Relaxed structures from a DFT study of Ru substituting for Al at the Σ5 (310)[001] symmetric tilt grain boundary in CsCl-type IrAl

They can include metastable forms and reference structures, such as a clean host or a free molecule. Learned potentials proposed many of the starting structures, and made any amorphous part.

A slab (Al77Ir78Ru), relaxed in r2SCAN with the first 24 atoms held:
156
Lattice="8.9808 0 0 0 9.4666 0 0 0 38.58" pbc="T T F"
Al 1.499 7.913 16.852
Al 4.492 7.913 16.852
Al 7.486 7.913 16.852
Al 1.499 1.309 17.515
Al 4.492 1.309 17.515
Al 7.486 1.309 17.515
Ir 0.002 5.98 17.542
Ir 2.995 5.98 17.542
Ir 5.989 5.98 17.542
Al 1.499 4.112 18.808
Al 4.492 4.112 18.808
Al 7.486 4.112 18.808
Ir 0.002 9.014 18.815
Ir 2.995 9.014 18.815
Ir 5.989 9.014 18.815
Al 1.499 1.297 20.113
Al 4.492 1.297 20.113
Al 7.486 1.297 20.113
Ir 0.002 5.979 20.097
Ir 2.995 5.979 20.097
Ir 5.989 5.979 20.097
Al 1.499 7.908 20.777
Al 4.492 7.908 20.777
Al 7.486 7.908 20.777
Ru 1.502 5.14 6.303
Al 4.372 5.104 6.414
Al 7.609 5.104 6.414
Ir 5.992 3.285 7.319
Ir 0.026 3.268 7.375
Ir 2.979 3.264 7.375
Al 4.489 1.314 8.027
Al 7.493 1.316 8.027
Al 1.5 1.307 8.088
Ir 5.991 6.145 8.14
Ir 0.039 6.128 8.215
Ir 2.961 6.128 8.216
Al 1.501 4.256 9.127
Al 4.506 4.275 9.096
Al 7.475 4.275 9.096
Ir 3.004 8.98 9.115
Ir 5.99 9.018 9.099
Ir 8.975 8.979 9.114
Al 1.5 7.112 10.008
Al 4.517 7.112 9.961
Al 7.464 7.111 9.961
Ir 3.003 2.324 10.1
Ir 5.99 2.345 10.086
Ir 8.978 2.324 10.1
Al 1.499 0.409 10.93
Al 4.496 0.412 10.929
Al 7.484 0.413 10.929
Ir 3.004 5.192 11.036
Ir 5.99 5.188 11.024
Ir 8.976 5.192 11.036
Al 1.499 3.263 11.926
Al 4.495 3.263 11.926
Al 7.485 3.263 11.926
Ir 2.999 7.991 11.967
Ir 5.989 7.99 11.96
Ir 8.979 7.991 11.966
Ir 0.001 1.348 12.907
Ir 2.997 1.348 12.907
Ir 5.989 1.349 12.902
Al 1.499 6.11 12.907
Al 4.495 6.11 12.907
Al 7.484 6.11 12.906
Ir 0.002 4.191 13.831
Ir 2.996 4.191 13.831
Ir 5.99 4.191 13.833
Al 1.499 8.908 13.829
Al 4.494 8.908 13.831
Al 7.485 8.908 13.831
Al 1.499 2.297 14.799
Al 4.493 2.298 14.8
Al 7.485 2.298 14.8
Ir 0.002 7.037 14.795
Ir 2.996 7.037 14.795
Ir 5.989 7.037 14.796
Ir 0.002 0.339 15.744
Ir 2.995 0.339 15.744
Ir 5.989 0.34 15.742
Al 1.499 5.127 15.732
Al 4.493 5.125 15.733
Al 7.485 5.125 15.733
Ir 0.004 3.209 16.712
Ir 2.993 3.209 16.711
Ir 5.989 3.207 16.717
Ir 0.002 3.204 20.903
Ir 2.996 3.204 20.903
Ir 5.989 3.203 20.905
Ir 0.002 0.332 21.89
Ir 2.995 0.332 21.89
Ir 5.989 0.332 21.89
Al 1.499 5.121 21.896
Al 4.493 5.122 21.896
Al 7.485 5.122 21.896
Al 1.499 2.297 22.81
Al 4.493 2.297 22.81
Al 7.486 2.297 22.81
Ir 0.002 7.03 22.853
Ir 2.996 7.03 22.853
Ir 5.989 7.031 22.853
Ir 0.002 4.184 23.788
Ir 2.996 4.184 23.788
Ir 5.989 4.184 23.79
Al 1.499 8.892 23.808
Al 4.492 8.891 23.808
Al 7.486 8.892 23.808
Ir 0.002 1.347 24.708
Ir 2.996 1.347 24.708
Ir 5.989 1.347 24.709
Al 1.499 6.099 24.734
Al 4.493 6.099 24.734
Al 7.486 6.099 24.734
Al 1.499 3.262 25.683
Al 4.493 3.262 25.683
Al 7.486 3.262 25.683
Ir 0.002 7.983 25.702
Ir 2.996 7.983 25.702
Ir 5.989 7.983 25.703
Ir 0.002 5.152 26.605
Ir 2.996 5.152 26.605
Ir 5.989 5.152 26.605
Al 1.499 0.423 26.651
Al 4.493 0.423 26.651
Al 7.487 0.423 26.651
Ir 0.003 2.341 27.537
Ir 2.996 2.341 27.537
Ir 5.99 2.341 27.537
Al 1.499 7.041 27.66
Al 4.493 7.041 27.66
Al 7.487 7.041 27.66
Ir 0.003 8.968 28.494
Ir 2.996 8.968 28.494
Ir 5.99 8.968 28.494
Al 1.499 4.287 28.591
Al 4.493 4.288 28.592
Al 7.486 4.288 28.592
Al 1.5 1.418 29.47
Al 4.493 1.417 29.47
Al 7.487 1.417 29.47
Ir 0.002 6.164 29.474
Ir 2.995 6.164 29.474
Ir 5.989 6.164 29.474
Ir 0.003 3.307 30.367
Ir 2.997 3.308 30.367
Ir 5.99 3.307 30.367
Al 1.5 7.924 30.558
Al 4.493 7.924 30.558
Al 7.487 7.924 30.558
Ir 0.004 0.409 31.243
Ir 2.997 0.409 31.243
Ir 5.991 0.409 31.243
Al 1.5 2.238 32.082
Al 4.494 2.238 32.082
Al 7.487 2.238 32.082

A slab (Al77Ir78Ru, net moment 1.6 μB), relaxed in r2SCAN with the first 24 atoms held:
156
Lattice="8.9808 0 0 0 9.4666 0 0 0 38.58" pbc="T T F"
Al 1.499 7.913 16.852
Al 4.492 7.913 16.852
Al 7.486 7.913 16.852
Al 1.499 1.309 17.515
Al 4.492 1.309 17.515
Al 7.486 1.309 17.515
Ir 0.002 5.98 17.542
Ir 2.995 5.98 17.542
Ir 5.989 5.98 17.542
Al 1.499 4.112 18.808
Al 4.492 4.112 18.808
Al 7.486 4.112 18.808
Ir 0.002 9.014 18.815
Ir 2.995 9.014 18.815
Ir 5.989 9.014 18.815
Al 1.499 1.297 20.113
Al 4.492 1.297 20.113
Al 7.486 1.297 20.113
Ir 0.002 5.979 20.097
Ir 2.995 5.979 20.097
Ir 5.989 5.979 20.097
Al 1.499 7.908 20.777
Al 4.492 7.908 20.777
Al 7.486 7.908 20.777
Al 1.501 5.066 6.49
Al 4.495 5.066 6.49
Al 7.488 5.066 6.49
Ir 0.006 3.242 7.345
Ir 2.999 3.242 7.345
Ir 5.993 3.242 7.345
Al 1.501 1.297 8.037
Al 4.494 1.297 8.037
Al 7.488 1.297 8.037
Ir 0.004 6.147 8.191
Ir 2.997 6.147 8.191
Ir 5.991 6.148 8.191
Al 1.5 4.261 9.109
Al 4.494 4.261 9.109
Al 7.488 4.261 9.109
Ir 0.002 8.996 9.114
Ir 2.995 8.996 9.114
Ir 5.989 8.996 9.114
Al 1.5 7.114 9.977
Al 4.493 7.114 9.977
Al 7.487 7.114 9.977
Ir 0.004 2.337 10.098
Ir 2.997 2.337 10.098
Ir 5.991 2.337 10.098
Al 1.5 0.414 10.931
Al 4.493 0.414 10.931
Al 7.487 0.414 10.931
Ir 0.003 5.187 11.027
Ir 2.997 5.187 11.027
Ir 5.99 5.187 11.027
Al 1.5 3.264 11.929
Al 4.493 3.264 11.929
Al 7.487 3.264 11.929
Ir 0.003 7.99 11.964
Ir 2.996 7.99 11.964
Ir 5.99 7.99 11.964
Ir 0.003 1.347 12.907
Ir 2.996 1.347 12.907
Ir 5.99 1.347 12.907
Al 1.499 6.108 12.904
Al 4.493 6.108 12.904
Al 7.487 6.108 12.904
Ir 0.003 4.191 13.833
Ir 2.996 4.191 13.833
Ir 5.99 4.191 13.833
Al 1.499 8.907 13.83
Al 4.493 8.907 13.83
Al 7.486 8.907 13.83
Al 1.499 2.3 14.8
Al 4.493 2.3 14.8
Al 7.486 2.3 14.8
Ir 0.002 7.036 14.795
Ir 2.996 7.036 14.795
Ir 5.989 7.036 14.795
Ir 0.002 0.339 15.743
Ir 2.996 0.339 15.743
Ir 5.989 0.339 15.743
Al 1.499 5.124 15.733
Al 4.492 5.124 15.733
Al 7.486 5.124 15.733
Ir 0.002 3.208 16.715
Ir 2.996 3.208 16.715
Ir 5.99 3.208 16.715
Ir 0.003 3.202 20.902
Ir 2.995 3.202 20.903
Ir 5.989 3.203 20.903
Ir 0.002 0.331 21.89
Ir 2.995 0.331 21.891
Ir 5.989 0.331 21.891
Al 1.499 5.122 21.894
Al 4.492 5.122 21.895
Al 7.486 5.122 21.895
Al 1.499 2.295 22.81
Al 4.492 2.296 22.81
Al 7.487 2.296 22.809
Ir 0.003 7.031 22.855
Ir 2.994 7.031 22.855
Ir 5.989 7.031 22.854
Ir 0.004 4.185 23.788
Ir 2.994 4.185 23.788
Ir 5.989 4.185 23.786
Al 1.499 8.892 23.813
Al 4.492 8.891 23.809
Al 7.487 8.891 23.809
Ir 0.001 1.346 24.709
Ir 2.996 1.345 24.709
Ir 5.989 1.347 24.709
Al 1.499 6.102 24.737
Al 4.489 6.102 24.734
Al 7.489 6.102 24.734
Al 1.499 3.261 25.677
Al 4.494 3.268 25.672
Al 7.485 3.268 25.672
Ir 0.003 7.985 25.711
Ir 2.995 7.984 25.711
Ir 5.989 7.984 25.704
Ir 0.005 5.154 26.61
Ir 2.994 5.154 26.61
Ir 5.99 5.157 26.6
Al 1.5 0.432 26.684
Al 4.493 0.42 26.654
Al 7.486 0.42 26.654
Ir 3.008 2.352 27.532
Ir 5.99 2.351 27.53
Ir 8.972 2.351 27.532
Al 1.5 7.041 27.669
Al 4.492 7.04 27.667
Al 7.487 7.039 27.666
Ir 3.005 8.971 28.52
Ir 5.99 8.963 28.502
Ir 8.975 8.972 28.52
Al 1.498 4.256 28.613
Al 4.502 4.293 28.575
Al 7.478 4.293 28.575
Al 4.507 1.433 29.462
Al 7.473 1.432 29.462
Ir 3.001 6.154 29.488
Ir 5.99 6.164 29.477
Ir 8.979 6.156 29.487
Ru 1.5 1.467 29.574
Ir 5.99 3.324 30.378
Ir 3.067 3.36 30.419
Ir 8.911 3.358 30.42
Al 1.499 7.959 30.535
Al 4.509 7.892 30.592
Al 7.47 7.892 30.593
Ir 3.09 0.406 31.278
Ir 5.989 0.403 31.256
Ir 8.89 0.405 31.278
Al 1.499 2.226 32.053
Al 4.543 2.257 32.131
Al 7.436 2.256 32.131

A slab (Al77Ir78Ru, net moment 2.8 μB), relaxed in r2SCAN with the first 24 atoms held:
156
Lattice="8.9808 0 0 0 9.4666 0 0 0 38.58" pbc="T T F"
Al 1.499 7.913 16.852
Al 4.492 7.913 16.852
Al 7.486 7.913 16.852
Al 1.499 1.309 17.515
Al 4.492 1.309 17.515
Al 7.486 1.309 17.515
Ir 0.002 5.98 17.542
Ir 2.995 5.98 17.542
Ir 5.989 5.98 17.542
Al 1.499 4.112 18.808
Al 4.492 4.112 18.808
Al 7.486 4.112 18.808
Ir 0.002 9.014 18.815
Ir 2.995 9.014 18.815
Ir 5.989 9.014 18.815
Al 1.499 1.297 20.113
Al 4.492 1.297 20.113
Al 7.486 1.297 20.113
Ir 0.002 5.979 20.097
Ir 2.995 5.979 20.097
Ir 5.989 5.979 20.097
Al 1.499 7.908 20.777
Al 4.492 7.908 20.777
Al 7.486 7.908 20.777
Al 1.501 5.066 6.491
Al 4.495 5.065 6.491
Al 7.488 5.065 6.491
Ir 0.006 3.241 7.345
Ir 2.999 3.241 7.345
Ir 5.993 3.241 7.345
Al 1.501 1.297 8.037
Al 4.494 1.297 8.037
Al 7.488 1.297 8.037
Ir 0.004 6.147 8.191
Ir 2.997 6.147 8.191
Ir 5.991 6.147 8.191
Al 1.501 4.261 9.11
Al 4.494 4.261 9.11
Al 7.488 4.261 9.11
Ir 0.002 8.995 9.115
Ir 2.995 8.995 9.115
Ir 5.989 8.995 9.114
Al 1.5 7.113 9.977
Al 4.494 7.113 9.977
Al 7.487 7.113 9.977
Ir 0.004 2.336 10.098
Ir 2.997 2.336 10.098
Ir 5.991 2.336 10.098
Al 1.5 0.414 10.931
Al 4.493 0.414 10.931
Al 7.487 0.414 10.931
Ir 0.003 5.187 11.028
Ir 2.997 5.187 11.028
Ir 5.991 5.187 11.027
Al 1.5 3.264 11.93
Al 4.494 3.264 11.93
Al 7.487 3.264 11.93
Ir 0.003 7.99 11.964
Ir 2.996 7.99 11.964
Ir 5.99 7.99 11.965
Ir 0.003 1.347 12.907
Ir 2.996 1.347 12.907
Ir 5.99 1.346 12.908
Al 1.5 6.108 12.904
Al 4.493 6.108 12.904
Al 7.487 6.108 12.904
Ir 0.003 4.191 13.834
Ir 2.996 4.191 13.834
Ir 5.99 4.191 13.834
Al 1.499 8.907 13.83
Al 4.493 8.906 13.83
Al 7.486 8.906 13.83
Al 1.499 2.3 14.801
Al 4.493 2.299 14.801
Al 7.486 2.3 14.801
Ir 0.002 7.036 14.795
Ir 2.996 7.036 14.795
Ir 5.989 7.036 14.795
Ir 0.002 0.339 15.744
Ir 2.996 0.339 15.743
Ir 5.989 0.338 15.744
Al 1.499 5.124 15.733
Al 4.493 5.124 15.734
Al 7.486 5.124 15.734
Ir 0.003 3.209 16.716
Ir 2.996 3.209 16.716
Ir 5.99 3.208 16.715
Ir 0.002 3.203 20.908
Ir 2.995 3.203 20.908
Ir 5.989 3.203 20.903
Ir 0.002 0.33 21.891
Ir 2.995 0.331 21.891
Ir 5.989 0.331 21.889
Al 1.498 5.122 21.895
Al 4.492 5.122 21.894
Al 7.486 5.122 21.894
Al 1.499 2.294 22.811
Al 4.494 2.294 22.811
Al 7.485 2.294 22.811
Ir 0.002 7.032 22.856
Ir 2.995 7.032 22.856
Ir 5.989 7.031 22.854
Ir 0.002 4.185 23.789
Ir 2.996 4.185 23.789
Ir 5.989 4.185 23.785
Al 1.499 8.892 23.811
Al 4.493 8.892 23.809
Al 7.485 8.892 23.809
Ir 0.002 1.344 24.71
Ir 2.995 1.345 24.711
Ir 5.989 1.344 24.71
Al 1.499 6.099 24.736
Al 4.492 6.102 24.731
Al 7.487 6.102 24.731
Al 1.499 3.261 25.676
Al 4.495 3.26 25.674
Al 7.483 3.26 25.674
Ir 0.001 7.985 25.71
Ir 2.996 7.984 25.709
Ir 5.989 7.984 25.706
Ir 3.002 5.149 26.603
Ir 8.976 5.149 26.602
Ir 5.989 5.158 26.6
Al 1.499 0.418 26.663
Al 4.491 0.417 26.662
Al 7.487 0.417 26.662
Ir 0 2.34 27.527
Ir 2.999 2.341 27.529
Ir 5.989 2.344 27.53
Al 1.499 7.043 27.652
Al 4.497 7.047 27.667
Al 7.481 7.047 27.667
Ir 0.008 8.971 28.532
Ir 2.989 8.97 28.532
Ir 5.989 8.972 28.51
Al 1.499 4.269 28.559
Al 4.512 4.288 28.569
Al 7.466 4.287 28.567
Al 4.5 1.439 29.471
Al 7.477 1.44 29.47
Al 1.498 1.465 29.473
Ir 0.005 6.133 29.461
Ir 2.991 6.133 29.46
Ir 5.989 6.176 29.494
Ir 5.989 3.329 30.368
Ir 3.011 3.353 30.359
Ir 8.967 3.353 30.358
Ru 1.498 7.915 30.621
Al 4.459 7.937 30.579
Al 7.519 7.937 30.581
Ir 5.989 0.423 31.246
Ir 2.995 0.492 31.257
Ir 8.98 0.493 31.258
Al 1.497 2.329 32.066
Al 4.515 2.282 32.087
Al 7.463 2.284 32.088

A slab (Al77Ir78Ru, net moment 2.9 μB), relaxed in r2SCAN with the first 24 atoms held:
156
Lattice="8.9808 0 0 0 9.4666 0 0 0 38.58" pbc="T T F"
Al 1.499 7.913 16.852
Al 4.492 7.913 16.852
Al 7.486 7.913 16.852
Al 1.499 1.309 17.515
Al 4.492 1.309 17.515
Al 7.486 1.309 17.515
Ir 0.002 5.98 17.542
Ir 2.995 5.98 17.542
Ir 5.989 5.98 17.542
Al 1.499 4.112 18.808
Al 4.492 4.112 18.808
Al 7.486 4.112 18.808
Ir 0.002 9.014 18.815
Ir 2.995 9.014 18.815
Ir 5.989 9.014 18.815
Al 1.499 1.297 20.113
Al 4.492 1.297 20.113
Al 7.486 1.297 20.113
Ir 0.002 5.979 20.097
Ir 2.995 5.979 20.097
Ir 5.989 5.979 20.097
Al 1.499 7.908 20.777
Al 4.492 7.908 20.777
Al 7.486 7.908 20.777
Ru 1.501 5.149 6.293
Al 4.429 5.084 6.449
Al 7.552 5.082 6.449
Ir 5.992 3.267 7.33
Ir 0.02 3.252 7.366
Ir 2.985 3.251 7.364
Al 4.486 1.311 8.032
Al 7.495 1.311 8.032
Al 1.5 1.3 8.073
Ir 0.023 6.143 8.209
Ir 2.978 6.142 8.21
Ir 5.991 6.144 8.162
Al 1.501 4.26 9.114
Al 4.501 4.267 9.101
Al 7.481 4.267 9.101
Ir 3.003 8.982 9.117
Ir 5.99 9.01 9.107
Ir 8.976 8.982 9.116
Al 1.5 7.112 10.001
Al 4.509 7.11 9.969
Al 7.471 7.111 9.969
Ir 0 2.326 10.099
Ir 3 2.326 10.099
Ir 5.991 2.34 10.09
Al 1.499 0.41 10.93
Al 4.495 0.414 10.93
Al 7.485 0.414 10.93
Ir 3.001 5.19 11.033
Ir 5.99 5.187 11.026
Ir 8.979 5.19 11.033
Al 1.499 3.263 11.925
Al 4.494 3.263 11.927
Al 7.487 3.263 11.927
Ir 0 7.991 11.967
Ir 2.998 7.991 11.968
Ir 5.99 7.99 11.963
Ir 0.002 1.348 12.907
Ir 2.997 1.348 12.907
Ir 5.989 1.348 12.905
Al 1.499 6.109 12.906
Al 4.494 6.109 12.905
Al 7.485 6.109 12.905
Ir 0.002 4.191 13.831
Ir 2.996 4.191 13.831
Ir 5.99 4.19 13.834
Al 1.499 8.908 13.83
Al 4.494 8.908 13.832
Al 7.485 8.908 13.832
Al 1.499 2.297 14.799
Al 4.493 2.298 14.8
Al 7.486 2.298 14.8
Ir 0.002 7.036 14.795
Ir 2.996 7.036 14.795
Ir 5.989 7.036 14.795
Ir 0.002 0.339 15.744
Ir 2.995 0.339 15.744
Ir 5.989 0.339 15.744
Al 1.499 5.126 15.732
Al 4.493 5.125 15.733
Al 7.485 5.125 15.733
Ir 0.004 3.209 16.712
Ir 2.994 3.209 16.711
Ir 5.989 3.207 16.716
Ir 0.002 3.203 20.903
Ir 2.996 3.203 20.903
Ir 5.989 3.203 20.904
Ir 0.002 0.331 21.889
Ir 2.995 0.331 21.89
Ir 5.989 0.331 21.89
Al 1.499 5.121 21.896
Al 4.493 5.121 21.896
Al 7.486 5.121 21.896
Al 1.499 2.296 22.81
Al 4.493 2.296 22.81
Al 7.486 2.296 22.81
Ir 0.002 7.03 22.853
Ir 2.996 7.03 22.853
Ir 5.989 7.03 22.853
Ir 0.002 4.183 23.788
Ir 2.996 4.183 23.788
Ir 5.989 4.184 23.789
Al 1.499 8.891 23.808
Al 4.492 8.891 23.808
Al 7.486 8.891 23.808
Ir 0.002 1.347 24.708
Ir 2.996 1.347 24.708
Ir 5.989 1.346 24.708
Al 1.499 6.098 24.734
Al 4.493 6.099 24.734
Al 7.486 6.099 24.734
Al 1.499 3.261 25.683
Al 4.493 3.261 25.683
Al 7.486 3.261 25.683
Ir 0.002 7.982 25.702
Ir 2.996 7.982 25.702
Ir 5.989 7.982 25.702
Ir 0.002 5.151 26.604
Ir 2.996 5.151 26.604
Ir 5.99 5.151 26.605
Al 1.499 0.422 26.65
Al 4.493 0.422 26.65
Al 7.487 0.422 26.65
Ir 0.003 2.34 27.537
Ir 2.996 2.34 27.537
Ir 5.99 2.34 27.537
Al 1.499 7.04 27.66
Al 4.493 7.04 27.66
Al 7.487 7.04 27.66
Ir 0.003 8.967 28.494
Ir 2.996 8.967 28.494
Ir 5.99 8.967 28.494
Al 1.499 4.287 28.591
Al 4.493 4.287 28.591
Al 7.486 4.287 28.591
Al 1.5 1.416 29.47
Al 4.493 1.416 29.47
Al 7.487 1.416 29.47
Ir 0.002 6.163 29.474
Ir 2.995 6.163 29.474
Ir 5.989 6.163 29.474
Ir 0.003 3.306 30.367
Ir 2.997 3.306 30.367
Ir 5.99 3.306 30.367
Al 1.5 7.923 30.558
Al 4.493 7.923 30.558
Al 7.487 7.923 30.558
Ir 0.004 0.408 31.243
Ir 2.997 0.408 31.243
Ir 5.991 0.408 31.243
Al 1.5 2.237 32.082
Al 4.494 2.237 32.082
Al 7.487 2.237 32.082
